Relaxed structures from a DFT study of the aqueous equilibrium [Zr(C2H3O2)(OH)3(H2O)2] ⇌ [Zr(C2H3O2)(OH)4(H2O)]⁻ + H⁺; ligand, in any protonation state: acetate

They can include metastable forms and fragments. Learned potentials proposed many of the starting structures.

A dissolved species (2 C, 10 H, 7 O and 1 Zr atoms, singlet), relaxed in B3LYP-D4 in a continuum of water:
20
pbc="F F F"
Zr 0.896 -0.264 -1.145
O -0.643 0.797 -0.064
C -1.537 0.621 0.849
C -2.27 1.854 1.309
O -1.795 -0.503 1.332
H -2.996 1.618 2.096
H -1.542 2.593 1.679
H -2.786 2.307 0.449
O -0.274 -1.998 -0.17
O 1.795 -0.196 1.04
O 2.206 -1.72 -1.572
O 2.076 1.32 -1.487
O -0.176 -0.257 -2.831
H 2.196 -2.65 -1.304
H 2.57 -0.76 1.195
H 0.234 -2.693 0.278
H -0.996 0.224 -3.013
H 2.763 1.689 -0.915
H 1.18 -0.388 1.767
H -0.901 -1.595 0.507

A dissolved species (2 C, 8 H, 6 O and 1 Zr atoms, singlet), relaxed in B3LYP-D4 in a continuum of water:
17
pbc="F F F"
Zr -1.074 -0.502 -0.613
O -0.093 0.058 1.351
C 0.562 1.057 0.884
C 1.478 1.846 1.764
O 0.422 1.315 -0.35
H 1.678 2.836 1.335
H 2.43 1.294 1.839
H 1.059 1.932 2.776
O 1.036 -1.597 -0.686
O -0.853 -0.462 -2.583
O -2.665 0.645 -0.332
O -1.862 -2.255 -0.094
H 1.157 -2.213 -1.427
H 1.313 -2.08 0.11
H -0.13 -0.212 -3.175
H -2.966 1.487 -0.702
H -1.493 -3.149 -0.097

A dissolved species (2 C, 12 H, 8 O and 1 Zr atoms, singlet), relaxed in B3LYP-D4 in a continuum of water:
23
pbc="F F F"
Zr 0.48 -0.433 -1.127
O -0.785 0.749 0.185
C -1.124 0.883 1.422
C -2.079 2.008 1.732
O -0.692 0.136 2.327
H -2.35 2.022 2.794
H -1.606 2.964 1.456
H -2.983 1.901 1.113
O -1.255 -2.078 -0.762
O 2.207 0.73 0.393
O 1.986 -1.741 -1.494
O 0.703 -1.622 0.952
O 1.174 1.207 -2.111
O -0.631 -0.648 -2.814
H 2.397 -1.805 -2.369
H 3.005 0.184 0.481
H -1.519 -2.278 0.15
H -0.432 -0.08 -3.572
H 1.841 1.747 -1.661
H 1.626 -1.706 1.237
H 1.863 0.809 1.297
H -2.074 -1.911 -1.256
H 0.247 -1.039 1.628

A dissolved species (2 C, 10 H, 7 O and 1 Zr atoms, singlet), relaxed in B3LYP-D4 in a continuum of water:
20
pbc="F F F"
Zr -0.932 0.861 0.832
O 0.337 -0.854 0.416
C 0.795 -1.522 -0.585
C 1.882 -2.521 -0.282
O 0.373 -1.365 -1.753
H 2.746 -1.992 0.152
H 2.193 -3.061 -1.185
H 1.521 -3.233 0.476
O 0.781 1.884 -0.452
O 0.114 1.34 2.468
O -2.392 -0.242 1.641
O -1.927 2.575 0.538
O -1.544 0.326 -1.311
H -1.666 1.04 -1.956
H -1.854 3.242 -0.157
H -3.171 -0.61 1.202
H 0.929 0.957 2.819
H 1.081 1.387 -1.231
H -0.853 -0.312 -1.678
H 1.586 2.099 0.046

A dissolved species (2 C, 10 H, 7 O and 1 Zr atoms, singlet), relaxed in B3LYP-D4 in a continuum of water:
20
pbc="F F F"
Zr 0.845 -0.142 1.262
O 0.403 0.184 -0.834
C -0.546 0.594 -1.603
C -0.334 0.411 -3.083
O -1.591 1.123 -1.162
H -1.2 0.761 -3.658
H 0.565 0.971 -3.388
H -0.144 -0.652 -3.297
O 2.146 1.386 1.215
O 2.019 -1.733 0.949
O -1.027 1.195 1.384
O 0.637 -0.269 3.237
O -0.933 -1.676 0.993
H 2.218 -2.199 0.126
H -0.699 -2.508 0.55
H -1.733 0.95 2.002
H -0.032 -0.029 3.89
H 2.56 1.741 0.415
H -1.729 -1.352 0.54
H -1.428 1.246 0.463

A dissolved species (2 C, 8 H, 6 O and 1 Zr atoms, singlet), relaxed in B3LYP-D4 in a continuum of water:
17
pbc="F F F"
Zr -1.161 -0.647 0.037
O 0.903 -0.227 0.918
C 1.488 -0.118 -0.216
C 2.944 0.214 -0.296
O 0.772 -0.269 -1.255
H 3.499 -0.315 0.491
H 3.054 1.296 -0.113
H 3.348 -0.021 -1.288
O -2.169 -0.465 1.75
O -1.02 1.723 0.068
O -2.388 -0.34 -1.49
O -0.961 -2.614 -0.018
H -2.551 0.327 2.154
H -0.698 2.138 0.885
H -1.839 2.191 -0.161
H -2.593 0.421 -2.051
H -0.627 -3.293 0.584

A dissolved species (2 C, 10 H, 7 O and 1 Zr atoms, singlet), relaxed in B3LYP-D4 in a continuum of water:
20
pbc="F F F"
Zr 1.04 0.297 -0.246
O -0.814 -0.471 -1.435
C -1.64 -0.116 -0.534
C -3.118 -0.218 -0.748
O -1.156 0.362 0.541
H -3.451 0.704 -1.253
H -3.356 -1.07 -1.4
H -3.647 -0.299 0.211
O 1.002 1.005 2.023
O 0.822 2.239 -0.703
O 2.944 0.121 0.48
O 1.876 -0.238 -2.015
O 0.804 -1.838 0.659
H 0.411 2.887 -0.114
H 3.614 -0.227 -0.126
H 1.752 0.708 2.564
H 1.277 -0.408 -2.757
H 1.482 -2.101 1.301
H -0.044 -2.15 1.016
H 0.2 0.813 2.535

A dissolved species with 12 outer waters (2 C, 34 H, 19 O and 1 Zr atoms, singlet), relaxed in B3LYP-D4 in a continuum of water:
56
pbc="F F F"
Zr -0.571 0.671 -1.641
O -2.249 1.245 -0.396
C -3.329 0.795 0.121
C -4.002 1.661 1.152
O -3.795 -0.334 -0.176
H -5.051 1.373 1.296
H -3.463 1.522 2.104
H -3.924 2.722 0.876
O -1.895 -1.226 -1.904
O -0.048 -0.515 0.26
O 0.928 -0.431 -2.534
O 0.496 2.235 -1.031
O -1.434 1.411 -3.274
H 0.811 -0.766 -3.436
H 0.644 -1.202 0.062
H -1.508 -2.067 -1.545
H -2.149 1.062 -3.824
H 1.465 2.354 -0.861
H -0.797 -1.02 0.691
H -2.703 -1.06 -1.351
O 1.699 -2.31 -0.705
H 1.553 -1.745 -1.502
H 2.556 -2.008 -0.326
O 3.22 1.05 1.865
H 3.767 1.316 2.62
H 2.282 1.065 2.186
O -0.405 3.349 1.308
H -0.139 3 0.418
H -1.372 3.283 1.314
O -1.589 -0.287 3.686
H -0.807 0.22 3.36
H -1.292 -0.712 4.505
O 3.169 2.477 -0.549
H 3.246 2.054 0.335
H 3.407 1.756 -1.178
O 5.065 -0.498 -4.345
H 5.058 -1.467 -4.37
H 4.527 -0.264 -3.55
O -0.893 -3.482 -0.683
H 0.061 -3.271 -0.635
H -1.239 -3.197 0.184
O 3.569 0.24 -2.156
H 2.618 0.026 -2.331
H 3.801 -0.296 -1.365
O 3.956 -1.078 0.281
H 3.734 -0.365 0.93
H 4.773 -1.49 0.599
O 0.547 1.025 2.456
H 0.385 0.465 1.661
H 0.209 1.911 2.174
O -5.771 -1.572 1.314
H -5.37 -1.689 2.188
H -5.086 -1.092 0.793
O -1.972 -1.889 1.504
H -2.778 -1.56 1.066
H -1.912 -1.393 2.359

A dissolved species with 12 outer waters (2 C, 34 H, 19 O and 1 Zr atoms, singlet), relaxed in B3LYP-D4 in a continuum of water:
56
pbc="F F F"
Zr -0.277 0.445 -0.19
O -1.951 1.349 0.782
C -2.877 1.067 1.633
C -3.657 2.232 2.179
O -3.127 -0.107 1.986
H -4.413 1.902 2.901
H -2.961 2.94 2.656
H -4.142 2.764 1.345
O -1.37 -1.4 0.446
O 0.547 0.547 1.933
O 1.254 -0.883 -0.528
O 0.791 2.125 -0.631
O -1.25 0.414 -1.981
H 1.422 -1.556 0.15
H 1.436 0.99 2.036
H -0.9 -2.231 0.764
H -1.155 1.234 -2.51
H 1.748 2.013 -0.777
H 0.569 -0.28 2.484
H -2.09 -1.157 1.084
O 0.502 -1.716 3.394
H -0.416 -1.663 3.773
H 1.103 -1.758 4.153
O 1.065 1.103 -4.917
H 0.643 0.251 -4.635
H 2.004 1.001 -4.697
O -0.077 -3.496 1.35
H 0.641 -3.791 0.74
H 0.348 -3.026 2.099
O -0.247 -1.141 -4.024
H 0.432 -1.718 -3.611
H -0.657 -0.67 -3.259
O 2.891 1.855 2.043
H 3.223 1.537 1.173
H 2.461 2.718 1.846
O 1.709 -2.545 -2.56
H 2.589 -2.384 -2.934
H 1.586 -1.845 -1.86
O -3.932 -0.112 -1.725
H -4.264 -0.265 -2.621
H -2.967 0.071 -1.843
O 3.42 0.828 -0.491
H 2.754 0.099 -0.552
H 4.236 0.486 -0.883
O 1.758 -4.429 -0.494
H 1.795 -3.823 -1.272
H 2.67 -4.475 -0.17
O 1.217 3.982 1.331
H 0.961 3.396 0.574
H 1.565 4.788 0.921
O -0.244 2.843 -3.161
H 0.276 2.289 -3.787
H 0.197 2.719 -2.291
O -2.087 -1.515 4.166
H -2.498 -0.961 3.468
H -2.255 -1.041 4.995

A dissolved species with 12 outer waters (2 C, 34 H, 19 O and 1 Zr atoms, singlet), relaxed in B3LYP-D4 in a continuum of water:
56
pbc="F F F"
Zr 0.208 0.344 -2.056
O -1.101 -0.539 -3.818
C -2.14 -0.635 -3.105
C -3.445 -1.133 -3.635
O -2.033 -0.281 -1.878
H -4.212 -0.358 -3.483
H -3.372 -1.39 -4.698
H -3.752 -2.016 -3.052
O -0.464 0.935 0.075
O -0.355 2.18 -2.524
O 1.971 0.588 -0.949
O 1.59 0.055 -3.552
O 0.255 -1.857 -1.436
H -1.002 2.771 -2.079
H 2.779 0.457 -1.469
H -0.338 0.244 0.784
H 1.223 -0.161 -4.422
H 1.105 -2.309 -1.171
H -0.459 -2.249 -0.904
H -1.414 1.192 0.126
O 3.686 -1.638 -3.009
H 3.371 -2.141 -2.233
H 2.932 -1.039 -3.232
O 2.43 2.568 0.816
H 1.567 2.924 1.074
H 2.224 1.868 0.135
O -2.212 -2.024 0.376
H -2.275 -1.398 -0.373
H -1.467 -1.691 0.929
O 1.877 1.132 5.037
H 2.469 1.141 4.243
H 1.801 2.06 5.306
O 2.587 -2.932 -0.705
H 2.614 -3.862 -0.435
H 2.729 -2.394 0.111
O 3.456 1.038 2.801
H 3.121 1.668 2.106
H 4.394 1.25 2.921
O -0.152 -1.003 1.889
H 0.821 -1.109 1.746
H -0.274 -0.664 2.812
O -2.241 3.76 -1.183
H -1.807 4.33 -0.53
H -2.649 3.037 -0.658
O -0.532 0.026 4.38
H -0.717 -0.649 5.051
H 0.332 0.43 4.653
O -3.217 1.423 -0.06
H -3.108 0.792 -0.8
H -3.559 0.879 0.689
O -3.986 -0.417 1.865
H -3.425 -1.094 1.418
H -3.553 -0.262 2.718
O 2.472 -1.005 1.172
H 2.281 -0.394 0.407
H 2.966 -0.447 1.81

A dissolved species with 12 outer waters (2 C, 34 H, 19 O and 1 Zr atoms, singlet), relaxed in B3LYP-D4 in a continuum of water:
56
pbc="F F F"
Zr -0.243 -0.236 -0.215
O -2.27 -0.467 -1.351
C -2.974 -0.229 -0.324
C -4.465 -0.146 -0.384
O -2.347 -0.027 0.768
H -4.738 0.918 -0.482
H -4.854 -0.689 -1.255
H -4.909 -0.525 0.546
O 0.061 0.165 2.046
O -0.261 1.769 -0.411
O 1.763 -0.709 0.136
O 0.342 -0.536 -2.174
O -0.695 -2.356 0.384
H -0.104 2.433 0.303
H 2.39 -0.458 -0.564
H 0.872 -0.203 2.468
H -0.157 -0.027 -2.847
H 0.086 -2.945 0.2
H -1.008 -2.579 1.314
H -0.685 0.033 2.674
O -0.688 1.466 -3.969
H -1.365 1.878 -3.384
H 0.129 1.927 -3.702
O -2.292 2.672 -2.005
H -1.588 2.391 -1.366
H -2.202 3.634 -2.07
O 0.965 -3.063 -2.914
H 0.723 -2.122 -2.701
H 1.688 -2.998 -3.557
O -1.394 -2.966 2.855
H -1.734 -2.125 3.227
H -0.491 -3.082 3.241
O 1.196 -3.317 3.692
H 1.344 -3.318 4.65
H 1.695 -2.535 3.355
O 2.866 0.277 -2.436
H 3.341 -0.119 -3.18
H 1.941 -0.098 -2.469
O 2.407 -1.094 2.633
H 3.215 -0.653 2.934
H 2.362 -0.98 1.637
O 2.367 4.518 -0.416
H 3.268 4.294 -0.139
H 2.155 3.882 -1.145
O 0.411 3.744 1.369
H 0.817 3.365 2.164
H 1.17 4.053 0.814
O 1.492 2.72 -2.308
H 2.121 1.976 -2.434
H 0.838 2.359 -1.657
O -2.267 -0.371 3.419
H -2.748 0.161 4.071
H -2.657 -0.168 2.539
O 1.677 -3.478 -0.263
H 1.922 -2.542 -0.077
H 1.514 -3.471 -1.236

A dissolved species with 12 outer waters (2 C, 36 H, 20 O and 1 Zr atoms, singlet), relaxed in B3LYP-D4 in a continuum of water:
59
pbc="F F F"
Zr -0.685 0.452 -0.976
O -1.544 1.927 0.422
C -1.909 2.06 1.642
C -2.204 3.46 2.113
O -2 1.086 2.433
H -2.749 3.458 3.065
H -1.242 3.982 2.252
H -2.77 4.009 1.347
O -1.665 -0.833 0.691
O 0.918 0.5 0.908
O 0.339 -1.335 -1.286
O 0.504 2.057 -1.496
O -2.462 0.352 -1.868
H 0.313 -1.725 -2.173
H 1.748 0.054 0.595
H -1.153 -1.649 0.935
H -3.236 -0.091 -1.458
H 0.771 2.666 -0.774
H 0.626 0.009 1.691
H -1.787 -0.26 1.504
O -0.243 0.316 -3.479
H -0.064 1.211 -3.856
H -1.087 0.039 -3.869
O 1.995 -3.339 2.449
H 1.951 -2.728 3.199
H 2.827 -3.097 1.968
O -0.126 -3.014 0.752
H 0.199 -2.516 -0.044
H 0.645 -3.119 1.363
O 4.114 3.108 -0.103
H 4.45 3.936 -0.479
H 3.852 2.559 -0.88
O 1.503 3.283 0.898
H 1.325 2.347 1.122
H 2.445 3.287 0.612
O -4.225 -1.341 -0.384
H -4.025 -2.143 -0.922
H -3.416 -1.23 0.157
O 0.296 2.96 -3.994
H 1.181 3.135 -4.35
H 0.43 2.811 -3.02
O -2.919 1.354 5.017
H -2.592 1.262 4.09
H -3.031 0.444 5.329
O 2.858 -0.804 -0.454
H 2.016 -1.145 -0.854
H 3.128 -0.075 -1.058
O 4.199 -2.691 0.957
H 4.916 -2.273 1.458
H 3.809 -1.967 0.406
O 3.094 1.437 -2.037
H 2.123 1.639 -1.954
H 3.296 1.455 -2.984
O -3.467 -3.579 -1.845
H -2.87 -3.273 -2.545
H -2.884 -4.071 -1.212
O -1.884 -4.92 -0.046
H -1.219 -4.269 0.295
H -2.411 -5.169 0.729

A dissolved species with 12 outer waters (2 C, 36 H, 20 O and 1 Zr atoms, singlet), relaxed in B3LYP-D4 in a continuum of water:
59
pbc="F F F"
Zr 0.083 0.564 -0.512
O -1.214 1.94 0.646
C -2.001 1.962 1.658
C -2.509 3.317 2.084
O -2.372 0.928 2.264
H -2.965 3.276 3.081
H -1.694 4.054 2.065
H -3.27 3.644 1.357
O -1.463 -0.856 0.618
O 1.059 0.499 1.527
O 1.023 -1.293 -0.621
O 1.243 2.202 -0.717
O -1.407 0.73 -1.91
H 1.021 -1.759 -1.481
H 1.131 -0.311 2.095
H -1.047 -1.662 0.999
H -2.338 0.921 -1.65
H 1.302 2.896 -0.044
H 0.937 1.255 2.161
H -1.86 -0.313 1.366
O 1.317 0.433 -2.791
H 0.85 1.051 -3.401
H 1.181 -0.47 -3.163
O -0.062 0.049 4.847
H -0.994 -0.103 4.627
H 0.436 -0.595 4.292
O 3.988 0.792 -2.075
H 3.058 0.706 -2.391
H 4.533 0.512 -2.825
O 0.175 -2.991 1.205
H 0.046 -3.896 0.886
H 0.589 -2.471 0.454
O 0.65 2.312 3.469
H 0.385 1.577 4.077
H 1.467 2.671 3.846
O -3.572 -1.777 -0.974
H -2.841 -1.523 -0.366
H -3.12 -1.854 -1.841
O 1.41 -1.613 3.184
H 1.02 -2.297 2.592
H 2.388 -1.635 3.033
O -0.501 2.087 -4.055
H -0.981 1.641 -3.307
H -0.884 1.713 -4.863
O 4.056 -1.399 2.551
H 4.633 -2.164 2.693
H 3.989 -1.302 1.564
O 3.691 -1.224 -0.127
H 2.709 -1.277 -0.26
H 3.956 -0.499 -0.734
O -4.085 0.948 -1.135
H -4.084 -0.038 -1.093
H -4.703 1.169 -1.848
O 0.741 -2.177 -3.329
H -0.238 -2.087 -3.442
H 1.057 -2.745 -4.046
O -1.901 -1.537 -3.276
H -1.697 -0.662 -2.842
H -2.322 -1.318 -4.121

A dissolved species (2 C, 9 H, 7 O and 1 Zr atoms, charge -1, singlet), relaxed in B3LYP-D4 in a continuum of water:
19
pbc="F F F"
Zr -0.05 -1.223 -0.947
O -0.232 0.032 0.893
C 0.022 1.231 1.261
C -0.286 1.577 2.699
O 0.486 2.105 0.486
H 0.103 2.568 2.966
H 0.132 0.812 3.371
H -1.38 1.57 2.834
O 0.254 -1.869 -2.848
O -1.993 -0.597 -1.217
O -0.576 -3.003 -0.116
O 0.555 0.9 -1.842
O 1.927 -1.259 -0.372
H 0.079 -3.619 0.242
H 2.317 -0.742 0.344
H 0.626 -1.351 -3.574
H -2.436 0.102 -0.72
H -0.116 1.274 -2.433
H 0.566 1.493 -1.028

A dissolved species (2 C, 7 H, 6 O and 1 Zr atoms, charge -1, singlet), relaxed in B3LYP-D4 in a continuum of water:
16
pbc="F F F"
Zr 1.132 -0.677 0.49
O -0.512 -0.222 -1.178
C -1.126 0.624 -0.454
C -2.312 1.374 -0.989
O -0.693 0.849 0.721
H -3.009 1.631 -0.18
H -2.822 0.798 -1.772
H -1.946 2.315 -1.435
O 1.993 -0.372 2.3
O 2.042 0.938 -0.354
O 2.23 -2.079 -0.484
O -0.254 -2.033 1.115
H 1.755 -0.889 3.083
H 1.744 1.674 -0.903
H 2.993 -1.848 -1.033
H -1.217 -2.084 1.074

A dissolved species (2 C, 9 H, 7 O and 1 Zr atoms, charge -1, singlet), relaxed in B3LYP-D4 in a continuum of water:
19
pbc="F F F"
Zr -0.017 -1.252 -0.914
O -0.336 0.079 0.855
C -0.044 1.271 1.216
C -0.404 1.657 2.632
O 0.501 2.107 0.451
H -0.012 2.648 2.89
H -0.017 0.902 3.334
H -1.501 1.662 2.73
O 0.441 -1.979 -2.754
O -1.93 -0.637 -1.365
O -0.616 -2.993 -0.054
O 0.656 0.841 -1.838
O 1.909 -1.259 -0.187
H 0.009 -3.59 0.381
H 2.241 -0.703 0.53
H 0.878 -1.497 -3.469
H -2.408 0.086 -0.938
H 0.009 1.205 -2.462
H 0.64 1.453 -1.038

A dissolved species (2 C, 7 H, 6 O and 1 Zr atoms, charge -1, singlet), relaxed in B3LYP-D4 in a continuum of water:
16
pbc="F F F"
Zr -0.647 -0.249 1.231
O 0.133 1.178 -0.503
C 0.751 0.247 -1.112
C 1.546 0.542 -2.351
O 0.706 -0.929 -0.63
H 2.56 0.846 -2.04
H 1.633 -0.35 -2.984
H 1.1 1.375 -2.911
O -0.749 -2.063 2.125
O 1.148 0.234 2.063
O -2.166 -0.561 -0.093
O -1.685 1.06 2.385
H 1.968 0.614 1.725
H -2.626 1.236 2.24
H -1.419 -2.725 1.902
H -2.253 -0.454 -1.048

A dissolved species (2 C, 9 H, 7 O and 1 Zr atoms, charge -1, singlet), relaxed in B3LYP-D4 in a continuum of water:
19
pbc="F F F"
Zr -0.121 -1.161 1.013
O 0.534 0.746 0.055
C 0.319 1.397 -1.024
C 1.171 2.624 -1.253
O -0.546 1.059 -1.872
H 2.228 2.319 -1.318
H 1.08 3.301 -0.39
H 0.884 3.149 -2.172
O -1.41 0.108 2.001
O -1.681 -1.041 -0.784
O -1.101 -2.882 1.46
O 1.239 -1.204 2.524
O 1.1 -1.963 -0.437
H -1.559 1.038 1.788
H -2.582 -0.825 -0.495
H -1.362 -0.244 -1.309
H -1.801 -3.297 0.938
H 2.092 -1.65 2.433
H 1.515 -1.473 -1.159

A dissolved species (2 C, 7 H, 6 O and 1 Zr atoms, charge -1, singlet), relaxed in B3LYP-D4 in a continuum of water:
16
pbc="F F F"
Zr 0.961 0.481 0.911
O -1.292 0.111 0.197
C -0.933 -0.425 -0.899
C -1.953 -0.972 -1.856
O 0.31 -0.521 -1.152
H -1.583 -0.926 -2.889
H -2.125 -2.031 -1.601
H -2.907 -0.436 -1.762
O 2.978 0.36 0.734
O 0.561 1.391 2.678
O 0.781 -1.432 1.586
O 0.745 2.197 -0.167
H 0.263 2.418 -0.974
H 3.507 1.072 0.347
H 0.465 0.895 3.504
H 0.223 -2.181 1.342

A dissolved species (2 C, 9 H, 7 O and 1 Zr atoms, charge -1, singlet), relaxed in B3LYP-D4 in a continuum of water:
19
pbc="F F F"
Zr -0.858 0.628 1.117
O 1.973 -0.487 -0.944
C 0.841 -0.948 -1.239
C 0.69 -1.915 -2.389
O -0.227 -0.641 -0.605
H 1.652 -2.118 -2.875
H 0.256 -2.857 -2.017
H -0.017 -1.499 -3.123
O -0.3 -1.045 2.18
O -2.837 0.15 1.13
O -1.015 2.052 -0.369
O 1.467 1.1 1.078
O -0.86 1.93 2.673
H -0.783 1.91 -1.296
H -3.488 0.656 0.623
H 0.107 -1.844 1.821
H -0.086 2.356 3.065
H 1.81 0.549 0.307
H 1.674 2.022 0.862

A dissolved species (2 C, 9 H, 7 O and 1 Zr atoms, charge -1, singlet), relaxed in B3LYP-D4 in a continuum of water:
19
pbc="F F F"
Zr -0.162 -1.202 0.967
O 0.707 0.645 0.017
C 0.397 1.456 -0.921
C 1.288 2.664 -1.097
O -0.594 1.289 -1.678
H 2.33 2.336 -1.232
H 1.255 3.272 -0.178
H 0.976 3.276 -1.952
O -1.593 0.087 1.686
O -1.567 -1.017 -0.931
O -1.14 -2.882 1.583
O 1.164 -1.055 2.495
O 1.006 -2.244 -0.362
H -2.223 0.603 1.165
H -1.292 -0.133 -1.334
H -1.388 -1.686 -1.61
H -1.957 -2.848 2.099
H 1.812 -0.346 2.609
H 0.983 -2.214 -1.327

A dissolved species with 12 outer waters (2 C, 33 H, 19 O and 1 Zr atoms, charge -1, singlet), relaxed in B3LYP-D4 in a continuum of water:
55
pbc="F F F"
Zr 0.127 -0.207 0.209
O -0.196 1.358 1.694
C -0.189 2.635 1.787
C -0.382 3.212 3.165
O -0.018 3.384 0.793
H 0.487 2.934 3.784
H -1.272 2.765 3.632
H -0.476 4.304 3.138
O 0.245 -1.248 -1.555
O -1.958 -0.108 -0.043
O 0.214 -1.689 1.562
O 0.158 1.697 -1.24
O 2.164 0.232 0.326
H 0.802 -2.469 1.433
H 2.571 0.795 -0.355
H -0.46 -1.188 -2.235
H -2.501 0.067 0.753
H -0.68 1.711 -1.761
H 0.098 2.462 -0.597
O -1.997 -1.313 -3.338
H -2.243 -0.387 -3.119
H -2.44 -1.842 -2.647
O 1.839 -3.862 0.835
H 1.172 -4.032 0.134
H 2.502 -3.271 0.4
O -2.34 1.23 -2.263
H -3.081 1.853 -2.277
H -2.361 0.772 -1.368
O -0.046 6.127 0.945
H -0.034 5.14 0.901
H 0.199 6.415 0.054
O -3.351 -0.105 2.447
H -4.317 -0.163 2.411
H -3.04 -1.044 2.444
O 3.578 -2.021 -0.295
H 3.403 -1.938 -1.257
H 3.111 -1.218 0.054
O 2.728 1.53 -2.244
H 3.088 2.351 -2.609
H 1.781 1.714 -2.051
O 2.627 -1.258 -2.869
H 1.735 -1.308 -2.437
H 2.835 -0.304 -2.804
O -2.273 -2.645 2.187
H -1.351 -2.326 2.003
H -2.62 -2.842 1.296
O -2.787 -2.617 -0.764
H -1.965 -3.14 -0.867
H -2.476 -1.709 -0.51
O -0.197 -3.864 -1.095
H 0.048 -2.922 -1.306
H -0.081 -4.352 -1.924
O 2.996 1.109 2.748
H 2.708 0.779 1.856
H 3.914 0.817 2.833

A dissolved species with 12 outer waters (2 C, 33 H, 19 O and 1 Zr atoms, charge -1, singlet), relaxed in B3LYP-D4 in a continuum of water:
55
pbc="F F F"
Zr -0.294 -0.233 -0.214
O -0.941 1.162 1.375
C -0.758 2.381 1.712
C -1.309 2.804 3.052
O -0.168 3.215 0.976
H -0.947 3.8 3.337
H -1.041 2.064 3.82
H -2.409 2.825 2.986
O 0.494 -0.991 -1.957
O -2.207 0.021 -0.889
O -0.606 -1.974 0.772
O 0.189 1.839 -1.259
O 1.565 0.042 0.72
H 0.084 -2.674 0.778
H 1.992 0.917 0.81
H 1.451 -0.865 -2.137
H -2.93 0.453 -0.383
H -0.505 1.992 -1.951
H 0.052 2.511 -0.533
O 3.285 -0.67 -2.268
H 3.488 -1.15 -1.428
H 3.783 -1.121 -2.966
O -3.769 -0.002 3.002
H -3.395 -0.893 2.768
H -4.569 -0.191 3.514
O -0.54 -0.331 -4.373
H 0.218 -0.062 -4.913
H -0.149 -0.598 -3.498
O -2.705 -2.415 2.332
H -1.913 -2.275 1.735
H -3.335 -2.923 1.798
O 3.34 -1.812 0.2
H 2.698 -1.081 0.468
H 4.092 -1.746 0.807
O -4.192 1.29 0.631
H -5.091 1.091 0.333
H -4.102 0.827 1.502
O 1.451 -3.872 0.41
H 2.188 -3.22 0.378
H 1.14 -3.927 -0.523
O 2.857 2.082 -1.943
H 3.13 1.147 -2.068
H 1.881 2.021 -1.836
O 0.383 -3.691 -2.159
H 0.957 -3.926 -2.902
H 0.395 -2.697 -2.127
O 2.714 2.682 0.815
H 1.8 3.02 0.868
H 2.875 2.555 -0.148
O -1.893 1.705 -3.017
H -1.453 1.096 -3.653
H -2.162 1.09 -2.286
O 1.407 -0.722 3.34
H 2.02 -0.132 3.802
H 1.455 -0.437 2.391
